Relaxed structures from a DFT study of TaN (P-6m2); WC-type structure, in tension along [2-1-10]

They can include metastable forms, forms that only their symmetry keeps from distorting, and reference structures, such as a clean host or a free molecule. Many lattices were held, and may come from another functional.

The crystal (TaN), relaxed in r2SCAN with its tensile strain held at 1% and its other strains free:
{"group": "Amm2", "cell": {"a": 2.881, "b": 2.965, "c": 5.07}, "sites": [["N", "2b", 0.5, 0, 0.6665], ["Ta", "2a", 0, 0, 0.0001]]}

The crystal (TaN), relaxed in r2SCAN with its tensile strain held at 2.5% and its other strains free:
{"group": "Amm2", "cell": {"a": 2.876, "b": 3.009, "c": 5.05}, "sites": [["N", "2b", 0.5, 0, 0.6664], ["Ta", "2a", 0, 0, 0.0003]]}

The crystal (TaN), relaxed in r2SCAN with its tensile strain held at 5% and its other strains free:
{"group": "Amm2", "cell": {"a": 2.868, "b": 3.083, "c": 5.02}, "sites": [["N", "2b", 0.5, 0, 0.6662], ["Ta", "2a", 0, 0, 0.0005]]}

The crystal (TaN), relaxed in r2SCAN with its tensile strain held at 7.5% and its other strains free:
{"group": "Amm2", "cell": {"a": 2.86, "b": 3.156, "c": 4.987}, "sites": [["N", "2b", 0.5, 0, 0.6659], ["Ta", "2a", 0, 0, 0.0008]]}

The crystal (TaN), relaxed in r2SCAN with its tensile strain held at 10% and its other strains free:
{"group": "Amm2", "cell": {"a": 2.853, "b": 3.229, "c": 4.953}, "sites": [["N", "2b", 0.5, 0, 0.6655], ["Ta", "2a", 0, 0, 0.0012]]}

The crystal (TaN), relaxed in r2SCAN with its tensile strain held at 12.5% and its other strains free:
{"group": "Amm2", "cell": {"a": 2.847, "b": 3.303, "c": 4.925}, "sites": [["N", "2b", 0.5, 0, 0.6652], ["Ta", "2a", 0, 0, 0.0014]]}

The crystal (TaN), relaxed in r2SCAN with its tensile strain held at 15% and its other strains free:
{"group": "Amm2", "cell": {"a": 2.841, "b": 3.376, "c": 4.885}, "sites": [["N", "2b", 0.5, 0, 0.6648], ["Ta", "2a", 0, 0, 0.0019]]}

The crystal (TaN), relaxed in r2SCAN with its tensile strain held at 17.5% and its other strains free:
{"group": "Amm2", "cell": {"a": 2.836, "b": 3.45, "c": 4.849}, "sites": [["N", "2b", 0.5, 0, 0.6642], ["Ta", "2a", 0, 0, 0.0025]]}

The crystal (TaN), relaxed in r2SCAN with its tensile strain held at 20% and its other strains free:
{"group": "Amm2", "cell": {"a": 2.831, "b": 3.523, "c": 4.813}, "sites": [["N", "2b", 0.5, 0, 0.6636], ["Ta", "2a", 0, 0, 0.0031]]}

The crystal (TaN), relaxed in r2SCAN with its tensile strain held at 22.5% and its other strains free:
{"group": "Amm2", "cell": {"a": 2.825, "b": 3.596, "c": 4.769}, "sites": [["N", "2b", 0.5, 0, 0.6628], ["Ta", "2a", 0, 0, 0.0039]]}

The crystal (TaN), relaxed in r2SCAN with its tensile strain held at 27.5% and its other strains free:
{"group": "Amm2", "cell": {"a": 2.811, "b": 3.743, "c": 4.658}, "sites": [["N", "2b", 0.5, 0, 0.6593], ["Ta", "2a", 0, 0, 0.0074]]}

The crystal (TaN), relaxed in r2SCAN with its tensile strain held at 25% and its other strains free:
{"group": "Amm2", "cell": {"a": 2.817, "b": 3.67, "c": 4.712}, "sites": [["N", "2b", 0.5, 0, 0.6608], ["Ta", "2a", 0, 0, 0.0058]]}

The crystal (TaN), relaxed in PBEsol with its tensile strain held at 1% and its other strains free:
{"group": "Amm2", "cell": {"a": 2.868, "b": 2.954, "c": 5.051}, "sites": [["N", "2b", 0.5, 0, 0.6665], ["Ta", "2a", 0, 0, 0.0002]]}

The crystal (TaN), relaxed in PBEsol with its tensile strain held at 2.5% and its other strains free:
{"group": "Amm2", "cell": {"a": 2.863, "b": 2.998, "c": 5.03}, "sites": [["N", "2b", 0.5, 0, 0.6662], ["Ta", "2a", 0, 0, 0.0005]]}

The crystal (TaN), relaxed in PBEsol with its tensile strain held at 5% and its other strains free:
{"group": "Amm2", "cell": {"a": 2.853, "b": 3.071, "c": 4.997}, "sites": [["N", "2b", 0.5, 0, 0.6657], ["Ta", "2a", 0, 0, 0.001]]}

The crystal (TaN), relaxed in PBEsol with its tensile strain held at 7.5% and its other strains free:
{"group": "Amm2", "cell": {"a": 2.844, "b": 3.144, "c": 4.967}, "sites": [["N", "2b", 0.5, 0, 0.3349], ["Ta", "2a", 0, 0, 0.9985]]}

The crystal (TaN), relaxed in PBEsol with its tensile strain held at 10% and its other strains free:
{"group": "Amm2", "cell": {"a": 2.836, "b": 3.218, "c": 4.93}, "sites": [["N", "2b", 0.5, 0, 0.6645], ["Ta", "2a", 0, 0, 0.0022]]}

The crystal (TaN), relaxed in PBEsol with its tensile strain held at 12.5% and its other strains free:
{"group": "Amm2", "cell": {"a": 2.829, "b": 3.291, "c": 4.897}, "sites": [["N", "2b", 0.5, 0, 0.3359], ["Ta", "2a", 0, 0, 0.9974]]}

The crystal (TaN), relaxed in PBEsol with its tensile strain held at 15% and its other strains free:
{"group": "Amm2", "cell": {"a": 2.823, "b": 3.364, "c": 4.856}, "sites": [["N", "2b", 0.5, 0, 0.6634], ["Ta", "2a", 0, 0, 0.0033]]}

The crystal (TaN), relaxed in PBEsol with its tensile strain held at 17.5% and its other strains free:
{"group": "Amm2", "cell": {"a": 2.816, "b": 3.437, "c": 4.821}, "sites": [["N", "2b", 0.5, 0, 0.6627], ["Ta", "2a", 0, 0, 0.004]]}

The crystal (TaN), relaxed in PBEsol with its tensile strain held at 20% and its other strains free:
{"group": "Amm2", "cell": {"a": 2.81, "b": 3.51, "c": 4.779}, "sites": [["N", "2b", 0.5, 0, 0.6619], ["Ta", "2a", 0, 0, 0.0048]]}

The crystal (TaN), relaxed in PBEsol with its tensile strain held at 27.5% and its other strains free:
{"group": "Amm2", "cell": {"a": 2.786, "b": 3.729, "c": 4.601}, "sites": [["N", "2b", 0.5, 0, 0.6559], ["Ta", "2a", 0, 0, 0.0108]]}

The crystal (TaN), relaxed in PBEsol with its tensile strain held at 25% and its other strains free:
{"group": "Amm2", "cell": {"a": 2.794, "b": 3.656, "c": 4.665}, "sites": [["N", "2b", 0.5, 0, 0.3419], ["Ta", "2a", 0, 0, 0.9915]]}

The crystal (TaN), relaxed in PBEsol with its tensile strain held at 22.5% and its other strains free:
{"group": "Amm2", "cell": {"a": 2.803, "b": 3.583, "c": 4.725}, "sites": [["N", "2b", 0.5, 0, 0.6602], ["Ta", "2a", 0, 0, 0.0065]]}

The crystal (TaN), relaxed in RPBE with its tensile strain held at 1% and its other strains free:
{"group": "Amm2", "cell": {"a": 2.909, "b": 2.994, "c": 5.119}, "sites": [["N", "2b", 0.5, 0, 0.6665], ["Ta", "2a", 0, 0, 0.0001]]}

The crystal (TaN), relaxed in RPBE with its tensile strain held at 2.5% and its other strains free:
{"group": "Amm2", "cell": {"a": 2.904, "b": 3.038, "c": 5.098}, "sites": [["N", "2b", 0.5, 0, 0.6664], ["Ta", "2a", 0, 0, 0.0003]]}

The crystal (TaN), relaxed in RPBE with its tensile strain held at 5% and its other strains free:
{"group": "Amm2", "cell": {"a": 2.896, "b": 3.112, "c": 5.068}, "sites": [["N", "2b", 0.5, 0, 0.6663], ["Ta", "2a", 0, 0, 0.0004]]}

The crystal (TaN), relaxed in RPBE with its tensile strain held at 7.5% and its other strains free:
{"group": "Amm2", "cell": {"a": 2.889, "b": 3.186, "c": 5.034}, "sites": [["N", "2b", 0.5, 0, 0.3341], ["Ta", "2a", 0, 0, 0.9992]]}

The crystal (TaN), relaxed in RPBE with its tensile strain held at 10% and its other strains free:
{"group": "Amm2", "cell": {"a": 2.881, "b": 3.26, "c": 5.001}, "sites": [["N", "2b", 0.5, 0, 0.6654], ["Ta", "2a", 0, 0, 0.0012]]}

The crystal (TaN), relaxed in RPBE with its tensile strain held at 12.5% and its other strains free:
{"group": "Amm2", "cell": {"a": 2.875, "b": 3.334, "c": 4.971}, "sites": [["N", "2b", 0.5, 0, 0.3347], ["Ta", "2a", 0, 0, 0.9986]]}

The crystal (TaN), relaxed in RPBE with its tensile strain held at 15% and its other strains free:
{"group": "Amm2", "cell": {"a": 2.87, "b": 3.409, "c": 4.932}, "sites": [["N", "2b", 0.5, 0, 0.6649], ["Ta", "2a", 0, 0, 0.0018]]}

The crystal (TaN), relaxed in RPBE with its tensile strain held at 17.5% and its other strains free:
{"group": "Amm2", "cell": {"a": 2.865, "b": 3.483, "c": 4.897}, "sites": [["N", "2b", 0.5, 0, 0.3357], ["Ta", "2a", 0, 0, 0.9977]]}

The crystal (TaN), relaxed in RPBE with its tensile strain held at 20% and its other strains free:
{"group": "Amm2", "cell": {"a": 2.86, "b": 3.557, "c": 4.861}, "sites": [["N", "2b", 0.5, 0, 0.6639], ["Ta", "2a", 0, 0, 0.0028]]}

The crystal (TaN), relaxed in RPBE with its tensile strain held at 22.5% and its other strains free:
{"group": "Amm2", "cell": {"a": 2.854, "b": 3.631, "c": 4.818}, "sites": [["N", "2b", 0.5, 0, 0.3368], ["Ta", "2a", 0, 0, 0.9965]]}

The crystal (TaN), relaxed in RPBE with its tensile strain held at 27.5% and its other strains free:
{"group": "Amm2", "cell": {"a": 2.841, "b": 3.779, "c": 4.712}, "sites": [["N", "2b", 0.5, 0, 0.3399], ["Ta", "2a", 0, 0, 0.9934]]}

The crystal (TaN), relaxed in RPBE with its tensile strain held at 30% and its other strains free:
{"group": "Amm2", "cell": {"a": 2.831, "b": 3.853, "c": 4.608}, "sites": [["N", "2b", 0.5, 0, 0.6553], ["Ta", "2a", 0, 0, 0.0114]]}

The crystal (TaN), relaxed in RPBE with its tensile strain held at 25% and its other strains free:
{"group": "Amm2", "cell": {"a": 2.847, "b": 3.705, "c": 4.764}, "sites": [["N", "2b", 0.5, 0, 0.6615], ["Ta", "2a", 0, 0, 0.0052]]}
